Relaxed structures from a DFT study of an O vacancy holding one H in amorphous InGaZnO4 of low density (5.53 g/cm³)

They can include metastable forms and reference structures, such as a clean host or a free molecule. Learned potentials proposed many of the starting structures, and made any amorphous part.

A periodic cell (24 Ga, 1 H, 24 In, 95 O and 24 Zn atoms, charge +1), relaxed in r2SCAN:
168
Lattice="12.9385 0 0 0 12.9385 0 0 0 12.9385" pbc="T T T"
O 9.155 11.679 0.009
O 10.455 4.228 0.097
O 1.071 8.059 0.287
Ga 7.384 11.174 0.343
O 4.015 9.902 0.44
Ga 3.059 0.444 0.59
O 9.719 7.188 0.588
O 5.584 2.219 0.751
O 7.464 5.03 0.811
O 1.272 0.031 0.943
Ga 9.342 0.422 0.923
O 2.204 5.239 0.895
Zn 0.737 1.856 1.022
O 11.288 0.169 1.207
O 2.792 2.291 1.195
O 12.818 3.456 1.422
O 5.588 7.528 1.376
In 12.854 11.386 1.391
In 4.046 6.097 1.62
Zn 10.791 8.249 1.604
O 4.31 12.591 1.607
Zn 6.295 3.778 1.704
O 1.713 10.198 1.66
O 7.679 12.87 1.768
O 6.92 10.304 1.933
In 10.83 3.548 2.041
Ga 0.883 4.85 2.124
In 8.579 6.242 2.115
O 11.927 9.548 2.168
In 1.077 8.217 2.384
In 3.674 10.731 2.358
In 5.846 0.803 2.499
O 9.72 1.814 2.518
O 12.888 6.383 2.561
Ga 6.313 8.731 2.642
O 4.631 4.359 2.792
Ga 3.231 3.068 2.876
O 2.911 7.293 2.883
O 9.153 4.451 3.003
Zn 11.014 0.277 3.233
O 6.845 2.631 3.286
O 10.257 7.195 3.301
Zn 7.773 11.559 3.316
O 7.429 7.45 3.409
O 1.743 3.942 3.524
O 12.524 11.738 3.614
O 4.236 1.766 3.726
Ga 8.63 2.821 3.715
O 4.872 9.404 3.692
O 11.75 4.239 3.842
Ga 11.602 6.08 3.912
Ga 12.114 9.969 4.005
O 3.407 11.682 4.215
O 6.232 12.511 4.232
O 0.637 8.9 4.299
O 1.487 1.156 4.426
Zn 3.929 7.702 4.385
Zn 9.127 8.373 4.435
O 9.619 12.428 4.363
O 8.128 10.052 4.511
Ga 3.182 0.496 4.63
In 0.239 2.898 4.687
O 11.757 1.332 4.806
In 5.556 3.502 4.778
Zn 5.005 10.862 5.073
O 10.804 9.699 5.238
Zn 6.995 6.638 5.299
O 8.969 2.494 5.485
O 7.08 4.717 5.51
Ga 9.322 10.997 5.534
In 0.205 12.692 5.467
O 12.098 6.549 5.609
O 3.724 3.776 5.714
O 5.165 7.033 5.653
Zn 0.743 7.704 5.793
O 8.647 7.314 5.995
In 10.129 0.854 6.113
In 6.54 0.256 6.179
H 3.567 0.681 6.221
O 2.514 6.927 6.156
Zn 2.41 5.017 6.295
O 5.918 2.173 6.468
O 0.136 3.978 6.516
O 1.578 11.532 6.59
O 8.451 12.591 6.711
O 5.484 11.498 6.823
O 11.465 11.992 6.77
In 8.329 3.89 6.937
Ga 11.872 5.387 6.988
Ga 4.12 7.398 7.109
O 4.055 9.253 7.175
O 0.593 1.025 7.266
O 0.294 8.839 7.297
O 9.21 10.137 7.281
In 11.449 9.902 7.39
In 4.219 2.913 7.542
Ga 8.866 8.264 7.486
O 10.26 4.769 7.639
In 2.086 9.886 7.699
In 2.413 0.069 7.827
Zn 12.585 2.619 7.837
O 10.925 1.547 7.999
O 2.601 4.319 8.129
O 10.576 8.067 8.222
Zn 8.381 11.519 8.328
Ga 4.982 10.508 8.39
O 8.132 2.44 8.53
O 12.843 5.977 8.452
O 7.465 8.069 8.63
In 12.241 12.792 8.701
O 7.829 5.045 8.818
O 4.531 6.69 8.793
O 3.449 1.514 8.859
O 3.346 11.354 8.881
Zn 0.308 7.771 9.03
O 5.307 3.892 9.054
Ga 1.157 4.849 9.138
Zn 6.505 6.456 9.219
O 2.128 8.419 9.177
O 12.317 10.755 9.209
O 6.614 11.178 9.262
Ga 9.63 5.092 9.391
Ga 6.925 3.292 9.636
O 1.186 0.034 9.743
In 9.654 1.567 9.71
O 0.28 3.281 9.654
Zn 3.799 4.763 9.861
O 5.031 9.26 9.924
O 8.661 12.618 9.92
Ga 3.686 7.963 9.975
Ga 10.47 8.216 10.077
In 7.295 9.275 10.273
O 6.323 1.464 10.417
O 10.139 3.557 10.406
O 2.199 5.741 10.363
O 9.426 9.701 10.411
O 11.104 0.24 10.515
O 9.948 6.486 10.541
Ga 6.891 12.601 10.451
Zn 4.451 1.59 10.567
In 1.686 1.873 10.565
O 12.238 8.407 10.631
Zn 2.583 11.8 10.656
Ga 12.818 10.159 10.912
O 3.295 3.137 11.089
O 6.364 6.959 11.198
Zn 9.968 11.459 11.215
O 7.21 3.966 11.336
O 1.664 10.321 11.406
In 11.969 3.618 11.555
O 3.211 0.433 11.675
O 12.56 5.558 11.835
O 3.385 7.793 11.811
O 0.119 1.906 12.036
Zn 12.051 0.213 12.197
Ga 6.477 5.448 12.217
In 1.513 6.36 12.178
O 7.016 9.64 12.236
O 6.442 12.399 12.192
Zn 8.827 3.572 12.314
Zn 10.789 6.162 12.343
O 12.063 11.157 12.274
Zn 6.843 1.389 12.526
O 8.79 1.634 12.518
In 5.313 8.513 12.478
Ga 2.349 9.354 12.811
Zn 3.952 3.336 12.891
O 4.791 5.064 12.858

A periodic cell (24 Ga, 1 H, 24 In, 95 O and 24 Zn atoms, charge +1), relaxed in HSE06:
168
Lattice="12.9385 0 0 0 12.9385 0 0 0 12.9385" pbc="T T T"
O 9.145 11.669 0.004
O 10.456 4.213 0.091
O 1.114 8.029 0.287
Ga 7.384 11.148 0.328
O 4.018 9.868 0.455
Ga 3.052 0.438 0.594
O 9.727 7.174 0.608
O 5.579 2.197 0.769
O 7.462 5.021 0.829
O 1.266 0.03 0.945
Ga 9.331 0.405 0.928
O 2.203 5.233 0.904
Zn 0.744 1.864 1.008
O 11.268 0.151 1.21
O 2.791 2.28 1.209
O 12.814 3.454 1.424
O 5.573 7.508 1.387
In 12.863 11.38 1.39
In 4.041 6.073 1.647
Zn 10.789 8.251 1.624
O 4.304 12.579 1.601
Zn 6.279 3.765 1.709
O 1.714 10.185 1.651
O 7.673 12.863 1.775
O 6.947 10.27 1.915
In 10.832 3.546 2.033
Ga 0.879 4.837 2.133
In 8.588 6.231 2.116
O 11.927 9.562 2.165
In 3.662 10.728 2.348
In 1.101 8.203 2.376
In 5.838 0.79 2.5
O 9.732 1.823 2.525
O 12.906 6.383 2.564
Ga 6.311 8.716 2.634
O 4.627 4.342 2.811
Ga 3.232 3.055 2.892
O 2.918 7.274 2.891
O 9.165 4.449 2.998
Zn 11.026 0.277 3.236
O 6.855 2.62 3.296
O 10.265 7.187 3.308
Zn 7.765 11.539 3.303
O 7.435 7.438 3.395
O 1.736 3.919 3.526
O 12.543 11.739 3.62
O 4.229 1.746 3.729
Ga 8.643 2.823 3.716
O 4.873 9.411 3.671
O 11.769 4.244 3.813
Ga 11.618 6.08 3.907
Ga 12.138 9.97 3.997
O 3.4 11.684 4.198
O 6.23 12.502 4.22
O 0.644 8.884 4.278
Zn 3.921 7.736 4.394
Zn 9.129 8.36 4.438
O 9.638 12.435 4.377
O 1.479 1.166 4.475
O 8.167 10.056 4.495
Ga 3.167 0.489 4.639
In 0.224 2.906 4.705
O 11.759 1.33 4.815
In 5.59 3.474 4.785
Zn 4.989 10.873 5.062
O 10.836 9.707 5.238
Zn 7.001 6.625 5.295
O 8.984 2.515 5.488
O 7.079 4.706 5.541
Ga 9.358 10.993 5.518
In 0.193 12.696 5.481
O 12.111 6.526 5.606
O 3.777 3.776 5.716
O 5.179 7.063 5.654
Zn 0.73 7.708 5.793
O 8.631 7.338 6.008
In 10.124 0.859 6.103
O 2.552 6.995 6.138
In 6.541 0.244 6.156
H 3.571 0.674 6.232
Zn 2.591 5.11 6.288
O 5.904 2.139 6.459
O 0.021 3.924 6.529
O 1.579 11.542 6.589
O 8.444 12.62 6.699
O 5.494 11.508 6.811
O 11.464 11.987 6.776
In 8.343 3.894 6.949
Ga 11.854 5.377 6.99
Ga 4.162 7.462 7.11
O 4.051 9.301 7.152
O 0.566 0.998 7.296
O 0.299 8.858 7.29
O 9.215 10.159 7.267
In 11.456 9.912 7.39
In 4.228 2.895 7.536
Ga 8.864 8.293 7.488
O 10.229 4.804 7.651
In 2.087 9.898 7.687
In 2.386 0.074 7.836
Zn 12.557 2.594 7.86
O 10.901 1.518 7.999
O 2.606 4.339 8.092
O 10.57 8.104 8.222
Zn 8.372 11.549 8.302
O 12.853 5.982 8.43
Ga 4.973 10.544 8.376
O 8.13 2.466 8.544
O 7.49 8.084 8.656
In 12.227 12.782 8.712
O 3.429 1.521 8.839
O 7.812 5.047 8.839
O 4.542 6.72 8.778
O 3.335 11.371 8.873
Zn 0.313 7.78 9.023
O 5.289 3.867 9.057
Ga 1.158 4.846 9.106
O 2.142 8.428 9.148
Zn 6.515 6.484 9.245
O 12.311 10.76 9.216
O 6.611 11.209 9.251
Ga 9.61 5.095 9.406
Ga 6.918 3.308 9.645
In 9.652 1.572 9.696
O 0.292 3.285 9.654
O 1.175 0.047 9.755
Zn 3.781 4.751 9.847
O 5.041 9.282 9.873
O 8.656 12.639 9.906
Ga 3.698 7.992 9.956
Ga 10.46 8.232 10.073
In 7.277 9.323 10.256
O 6.308 1.466 10.427
O 10.147 3.553 10.397
O 2.183 5.724 10.36
O 9.41 9.709 10.413
Ga 6.895 12.621 10.443
O 11.091 0.245 10.516
Zn 4.431 1.587 10.545
O 9.955 6.496 10.534
In 1.67 1.875 10.577
O 12.23 8.421 10.618
Zn 2.569 11.806 10.656
Ga 12.818 10.163 10.916
O 3.277 3.126 11.092
O 6.336 6.933 11.223
Zn 9.95 11.471 11.205
O 7.212 3.968 11.345
O 1.668 10.31 11.402
In 11.966 3.626 11.547
O 3.202 0.434 11.682
O 3.403 7.804 11.78
O 12.561 5.548 11.852
O 0.103 1.917 12.03
Zn 12.037 0.214 12.203
Ga 6.471 5.431 12.241
In 1.515 6.329 12.178
O 6.989 9.624 12.217
O 6.456 12.379 12.179
Zn 8.821 3.551 12.331
Zn 10.775 6.152 12.338
O 12.086 11.162 12.281
Zn 6.83 1.362 12.539
O 8.772 1.625 12.546
In 5.315 8.479 12.496
Ga 2.363 9.337 12.795
Zn 3.933 3.326 12.895
O 4.799 5.036 12.906

A periodic cell (24 Ga, 24 In, 96 O and 24 Zn atoms), relaxed in r2SCAN:
168
Lattice="12.9385 0 0 0 12.9385 0 0 0 12.9385" pbc="T T T"
O 9.143 11.687 0
O 10.441 4.242 0.068
O 1.067 8.044 0.292
O 3.988 9.906 0.446
Ga 7.374 11.19 0.357
Ga 3.057 0.463 0.605
O 9.728 7.208 0.568
O 5.568 2.235 0.753
O 7.472 5.056 0.799
Ga 9.342 0.431 0.918
O 2.202 5.25 0.888
O 1.27 0.049 0.974
Zn 0.737 1.876 0.987
O 11.28 0.166 1.212
O 2.784 2.306 1.216
O 12.822 3.49 1.345
O 5.571 7.558 1.364
In 12.85 11.403 1.412
In 4.032 6.129 1.621
Zn 10.801 8.261 1.591
O 4.308 12.603 1.617
Zn 6.284 3.806 1.674
O 1.703 10.202 1.676
O 7.686 12.894 1.777
O 6.885 10.343 1.943
In 10.845 3.551 2
Ga 0.872 4.855 2.118
In 8.587 6.263 2.101
O 11.915 9.566 2.181
In 1.057 8.224 2.392
In 3.664 10.755 2.376
In 5.847 0.833 2.497
O 9.73 1.833 2.503
O 12.878 6.392 2.551
Ga 6.302 8.755 2.63
O 4.628 4.393 2.786
Ga 3.236 3.089 2.895
O 2.89 7.301 2.894
O 9.197 4.482 2.97
Zn 11.016 0.294 3.242
O 6.873 2.671 3.252
O 10.258 7.212 3.289
Zn 7.747 11.607 3.335
O 7.435 7.483 3.379
O 1.727 3.941 3.516
O 12.533 11.746 3.632
O 4.264 1.8 3.714
Ga 8.655 2.865 3.703
O 4.859 9.407 3.691
O 11.792 4.234 3.785
Ga 11.587 6.07 3.897
Ga 12.095 9.983 4.023
O 3.427 11.7 4.245
O 6.205 12.556 4.24
O 0.603 8.89 4.312
Zn 3.904 7.733 4.396
Zn 9.146 8.418 4.417
O 9.617 12.439 4.362
O 1.54 1.182 4.543
O 8.103 10.075 4.49
Ga 3.257 0.529 4.683
In 0.24 2.903 4.723
In 5.608 3.578 4.739
O 11.765 1.322 4.816
Zn 5.02 10.854 5.09
O 10.764 9.717 5.236
Zn 7.009 6.693 5.273
O 7.156 4.785 5.4
O 9.053 2.556 5.455
Ga 9.256 11.033 5.544
In 0.213 12.705 5.497
O 12.064 6.523 5.603
O 5.168 7.051 5.648
O 3.79 3.807 5.674
Zn 0.693 7.688 5.809
O 8.632 7.396 5.981
In 10.091 0.856 6.113
O 2.528 7 6.13
In 6.32 0.319 6.212
Zn 2.619 5.118 6.284
O 3.918 0.767 6.41
O 6.177 2.377 6.488
O 12.9 3.918 6.54
O 1.56 11.528 6.616
O 8.338 12.656 6.655
O 5.651 11.349 6.836
O 11.447 11.992 6.774
In 8.162 3.781 6.92
Ga 11.772 5.361 6.982
Ga 4.145 7.444 7.109
O 4.02 9.275 7.191
O 0.573 1.003 7.326
O 0.26 8.84 7.301
O 9.164 10.196 7.293
In 4.192 2.736 7.436
In 11.415 9.918 7.386
Ga 8.825 8.322 7.483
O 10.149 4.778 7.619
In 2.05 9.894 7.73
In 2.446 0.077 7.832
Zn 12.511 2.58 7.86
O 10.872 1.498 8.025
O 2.561 4.294 8.046
O 10.532 8.102 8.216
Zn 8.222 11.595 8.254
O 12.789 5.977 8.419
Ga 4.969 10.491 8.407
O 8.113 2.43 8.594
O 7.429 8.093 8.626
In 12.227 12.767 8.717
O 7.733 5.021 8.82
O 4.516 6.678 8.772
O 3.35 11.356 8.902
O 3.299 1.585 8.981
O 5.227 3.77 9.005
Zn 0.271 7.757 9.025
Ga 1.123 4.842 9.056
Zn 6.481 6.476 9.22
O 2.097 8.401 9.176
O 12.284 10.729 9.223
O 6.562 11.172 9.322
Ga 9.553 5.069 9.363
O 0.249 3.294 9.646
Ga 6.861 3.285 9.64
In 9.624 1.547 9.747
Zn 3.737 4.684 9.774
O 1.134 12.928 9.801
O 5.001 9.223 9.941
O 8.607 12.608 9.908
Ga 3.651 7.926 9.973
Ga 10.446 8.204 10.073
O 2.172 5.736 10.297
In 7.289 9.277 10.29
O 6.279 1.458 10.443
O 10.111 3.557 10.403
O 9.406 9.676 10.449
O 11.058 0.193 10.533
In 1.663 1.871 10.528
O 9.906 6.47 10.512
Ga 6.853 12.603 10.488
Zn 4.413 1.649 10.598
O 12.213 8.392 10.636
Zn 2.565 11.813 10.678
Ga 12.804 10.146 10.923
O 3.236 3.179 11.139
O 6.362 6.975 11.197
Zn 9.917 11.465 11.184
O 7.168 3.962 11.341
O 1.661 10.296 11.394
In 11.966 3.633 11.534
O 3.2 0.441 11.699
O 12.552 5.574 11.818
O 3.365 7.761 11.813
O 0.089 1.897 12.014
In 1.518 6.349 12.145
Zn 12.061 0.19 12.182
Ga 6.47 5.465 12.215
O 6.992 9.656 12.249
O 6.422 12.417 12.232
Zn 8.821 3.579 12.274
Zn 10.775 6.17 12.312
O 12.089 11.146 12.302
Zn 6.829 1.415 12.53
O 8.783 1.638 12.5
In 5.282 8.532 12.459
Ga 2.323 9.357 12.825
Zn 3.904 3.382 12.915
O 4.803 5.078 12.892

A periodic cell (24 Ga, 1 H, 24 In, 95 O and 24 Zn atoms, net moment 1 μB), relaxed in r2SCAN:
168
Lattice="12.9385 0 0 0 12.9385 0 0 0 12.9385" pbc="T T T"
Zn 4.242 3.087 0.01
O 10.643 4.151 0.073
O 9.122 11.622 0.074
O 0.985 8.012 0.263
Ga 7.326 11.149 0.271
O 3.894 9.953 0.356
Ga 3.046 0.405 0.527
O 9.723 7.133 0.576
O 1.208 0.022 0.708
O 2.132 5.183 0.845
O 5.725 2.194 0.911
O 7.211 5.25 0.947
Ga 9.386 0.336 1.015
Zn 0.735 1.883 0.97
O 2.789 2.268 1.221
O 5.454 7.601 1.235
O 11.237 0.053 1.418
In 4.024 6.087 1.412
In 12.732 11.436 1.357
Zn 10.727 8.285 1.557
O 1.614 10.209 1.629
O 4.258 12.642 1.661
Zn 6.434 3.774 1.836
O 7.649 12.903 1.826
O 6.762 10.384 1.909
In 10.793 3.536 2.04
O 0.01 3.24 2.058
In 8.535 6.296 2.14
O 11.837 9.585 2.143
Ga 0.965 4.889 2.228
In 1.009 8.203 2.349
In 3.605 10.741 2.311
Ga 6.194 8.754 2.534
O 9.741 1.822 2.64
O 4.597 4.407 2.634
O 12.837 6.328 2.596
In 5.83 0.809 2.651
Ga 3.243 3.129 2.832
O 8.999 4.405 2.849
O 2.84 7.218 2.752
O 10.193 7.24 3.293
Zn 10.978 0.224 3.35
O 6.823 2.643 3.43
O 7.341 7.53 3.357
Zn 7.625 11.597 3.361
O 4.762 9.401 3.622
O 12.541 11.719 3.676
O 4.171 1.874 3.815
Ga 8.634 2.83 3.784
O 1.882 4.121 3.783
O 11.467 4.273 3.938
Ga 11.506 6.107 3.929
Ga 12.048 9.973 3.99
O 0.545 8.86 4.246
O 3.343 11.7 4.166
Zn 3.84 7.657 4.273
O 1.435 1.184 4.444
In 0.061 2.861 4.438
Zn 9.059 8.446 4.416
O 6.159 12.59 4.429
O 8.019 10.093 4.521
O 9.552 12.452 4.469
Ga 3.124 0.504 4.559
O 11.721 1.282 4.908
In 5.536 3.553 4.879
Zn 5.015 10.927 4.985
O 10.716 9.707 5.202
Zn 6.934 6.696 5.268
O 7.087 4.774 5.54
In 0.199 12.665 5.525
O 8.984 2.561 5.556
O 12.076 6.534 5.607
O 5.092 7.038 5.564
Ga 9.185 11.019 5.585
Zn 2.045 4.927 5.779
Zn 0.723 7.703 5.755
O 2.469 6.844 5.93
O 8.606 7.336 5.949
H 3.586 0.66 6.165
In 10.03 0.838 6.171
O 0.121 3.918 6.336
O 5.685 2.257 6.562
O 1.608 11.486 6.579
In 6.298 0.229 6.747
O 5.342 11.316 6.817
O 11.442 11.965 6.808
O 8.341 12.582 6.823
In 8.344 3.955 6.981
Ga 11.893 5.317 6.951
Ga 4.009 7.334 7.016
O 0.241 8.789 7.258
O 3.905 9.154 7.32
In 11.412 9.874 7.346
O 9.196 10.091 7.279
O 0.673 0.897 7.387
O 2.65 4.346 7.534
Ga 8.839 8.212 7.485
In 2.618 0.033 7.696
Zn 12.687 2.557 7.718
O 10.294 4.786 7.671
In 4.293 3.116 7.827
In 1.97 9.873 7.817
O 10.967 1.558 7.971
O 10.557 8.035 8.23
O 0.072 5.886 8.32
Zn 8.389 11.413 8.41
Ga 4.946 10.436 8.457
O 8.089 2.501 8.579
O 7.47 7.994 8.647
O 4.479 6.701 8.694
In 12.263 12.748 8.697
O 7.845 5.108 8.751
O 5.588 0.326 8.852
O 3.165 1.677 8.855
Ga 1.445 4.804 8.878
O 3.253 11.336 8.907
Zn 0.178 7.683 8.978
O 12.449 10.691 9.13
Zn 6.4 6.402 9.152
O 1.981 8.32 9.235
O 5.355 4.1 9.323
O 6.68 10.877 9.263
Ga 9.588 5.106 9.41
O 0.458 3.298 9.489
In 9.63 1.514 9.627
Ga 6.969 3.319 9.833
Ga 3.596 7.87 9.911
O 8.576 12.633 9.922
O 0.972 0.029 10.136
Ga 10.434 8.207 10.088
O 4.863 9.23 10.077
Ga 6.716 12.667 10.212
Zn 4.586 1.355 10.347
O 10.172 3.524 10.348
O 2.326 5.531 10.306
In 7.348 9.161 10.328
O 9.451 9.717 10.434
O 11.074 0.208 10.476
In 1.794 1.91 10.543
Zn 4.047 4.732 10.65
O 9.957 6.472 10.569
O 12.202 8.36 10.617
Zn 2.557 11.773 10.691
O 6.446 1.789 10.819
Ga 12.787 10.103 10.869
O 6.331 7.015 11.132
O 3.466 2.935 11.213
In 12.055 3.658 11.282
O 7.572 4.279 11.331
Zn 9.946 11.548 11.272
O 1.62 10.264 11.367
O 3.328 0.335 11.642
Zn 12.598 0.106 11.738
O 12.575 5.574 11.741
O 3.286 7.657 11.79
O 0.185 2.057 12.028
O 6.452 12.346 12.04
In 1.506 6.35 12.071
Zn 9.019 3.437 12.244
Ga 6.563 5.562 12.21
O 12.043 11.177 12.192
In 5.183 8.614 12.319
O 7.027 9.542 12.289
Zn 10.818 6.113 12.354
O 4.767 5.013 12.538
Zn 6.933 1.233 12.644
O 8.874 1.595 12.671
Ga 2.224 9.352 12.82

A periodic cell (24 Ga, 1 H, 24 In, 95 O and 24 Zn atoms, net moment 1 μB), relaxed in HSE06:
168
Lattice="12.9385 0 0 0 12.9385 0 0 0 12.9385" pbc="T T T"
Zn 4.227 3.079 0.025
O 10.644 4.143 0.081
O 9.104 11.611 0.056
Ga 7.32 11.12 0.249
O 1.015 7.998 0.265
O 3.897 9.916 0.362
Ga 3.028 0.395 0.535
O 9.737 7.127 0.592
O 1.193 0.028 0.728
O 5.72 2.179 0.922
O 2.128 5.19 0.853
Ga 9.371 0.307 1.013
Zn 0.747 1.904 0.953
O 7.213 5.234 0.952
O 2.786 2.258 1.234
O 5.442 7.58 1.224
O 11.201 0.018 1.44
In 4.018 6.075 1.419
In 12.725 11.44 1.359
Zn 10.728 8.289 1.581
O 1.616 10.207 1.618
O 4.249 12.63 1.655
Zn 6.412 3.768 1.849
O 7.652 12.902 1.84
O 6.782 10.355 1.884
In 10.794 3.54 2.046
O 0.006 3.246 2.051
In 8.54 6.287 2.125
O 11.848 9.596 2.146
Ga 0.96 4.884 2.232
In 1.035 8.196 2.342
In 3.599 10.737 2.298
Ga 6.191 8.739 2.51
In 5.825 0.805 2.649
O 4.58 4.398 2.612
O 12.856 6.335 2.605
O 9.753 1.846 2.666
O 2.853 7.216 2.749
Ga 3.244 3.122 2.845
O 9.016 4.421 2.863
O 10.2 7.231 3.294
O 7.343 7.517 3.333
Zn 7.599 11.575 3.348
Zn 10.98 0.242 3.363
O 6.824 2.648 3.447
O 4.768 9.41 3.594
O 12.556 11.727 3.688
O 4.162 1.854 3.809
Ga 8.638 2.849 3.793
O 1.879 4.111 3.782
O 11.494 4.282 3.922
Ga 11.522 6.112 3.928
Ga 12.09 9.978 3.986
O 3.326 11.697 4.148
O 0.572 8.852 4.23
Zn 3.846 7.68 4.268
Zn 9.049 8.417 4.404
O 6.147 12.578 4.398
O 1.425 1.194 4.476
In 0.057 2.866 4.453
O 8.085 10.095 4.483
O 9.579 12.469 4.509
Ga 3.105 0.496 4.551
O 11.724 1.295 4.926
In 5.549 3.529 4.909
Zn 4.997 10.953 4.973
O 10.769 9.708 5.207
Zn 6.929 6.678 5.265
Ga 9.268 10.989 5.543
In 0.181 12.674 5.538
O 8.995 2.594 5.565
O 7.076 4.762 5.58
O 12.082 6.526 5.609
O 5.094 7.057 5.558
Zn 2.078 4.928 5.781
Zn 0.718 7.708 5.756
O 2.473 6.847 5.94
O 8.582 7.361 5.958
H 3.578 0.647 6.17
In 10.012 0.858 6.172
O 0.111 3.913 6.345
O 5.637 2.23 6.572
O 1.591 11.492 6.579
In 6.286 0.233 6.774
O 5.336 11.334 6.81
O 11.444 11.966 6.817
O 8.315 12.659 6.839
In 8.36 3.972 6.998
Ga 11.901 5.319 6.958
Ga 4.018 7.343 7.008
O 0.251 8.813 7.255
O 3.919 9.164 7.302
O 9.203 10.122 7.251
O 0.661 0.885 7.406
In 11.425 9.888 7.356
O 2.649 4.327 7.541
Ga 8.837 8.248 7.479
In 2.601 0.034 7.686
Zn 12.684 2.552 7.723
O 10.3 4.799 7.683
In 4.277 3.098 7.846
In 1.995 9.873 7.782
O 10.959 1.554 7.965
O 10.55 8.073 8.224
O 0.084 5.895 8.319
Ga 4.945 10.454 8.448
Zn 8.372 11.449 8.367
O 8.098 2.53 8.597
O 4.491 6.713 8.681
O 7.493 8.014 8.663
In 12.251 12.748 8.7
O 7.85 5.121 8.756
O 5.582 0.324 8.869
O 3.153 1.662 8.857
Ga 1.444 4.803 8.879
O 3.244 11.341 8.888
Zn 0.199 7.7 8.973
O 12.405 10.705 9.149
Zn 6.416 6.427 9.164
O 2.004 8.334 9.203
O 6.684 10.893 9.243
O 5.342 4.068 9.331
Ga 9.585 5.102 9.421
O 0.458 3.301 9.493
In 9.632 1.518 9.606
Ga 6.958 3.31 9.848
Ga 3.609 7.884 9.89
O 8.577 12.648 9.909
O 0.959 0.036 10.139
Ga 10.434 8.213 10.08
O 4.876 9.238 10.056
Ga 6.726 12.678 10.212
O 2.32 5.516 10.312
In 7.346 9.198 10.312
Zn 4.572 1.336 10.366
O 10.186 3.519 10.351
O 9.444 9.71 10.441
O 11.065 0.218 10.465
In 1.784 1.908 10.534
O 9.978 6.473 10.559
O 12.2 8.371 10.605
Zn 4.039 4.711 10.663
Zn 2.54 11.771 10.675
O 6.439 1.779 10.827
Ga 12.779 10.11 10.873
O 6.311 6.989 11.143
O 3.449 2.913 11.223
In 12.058 3.664 11.287
O 7.574 4.269 11.334
Zn 9.929 11.553 11.253
O 1.612 10.259 11.365
Zn 12.587 0.111 11.728
O 3.312 0.319 11.655
O 12.588 5.562 11.762
O 3.287 7.655 11.757
O 0.182 2.066 12.017
O 6.459 12.331 12.031
In 1.517 6.339 12.073
Zn 9.028 3.419 12.244
Ga 6.556 5.541 12.22
O 12.052 11.186 12.2
Zn 10.814 6.105 12.349
In 5.177 8.584 12.308
O 7.004 9.524 12.264
O 4.763 4.995 12.549
Zn 6.928 1.217 12.653
O 8.863 1.589 12.7
Ga 2.224 9.352 12.812
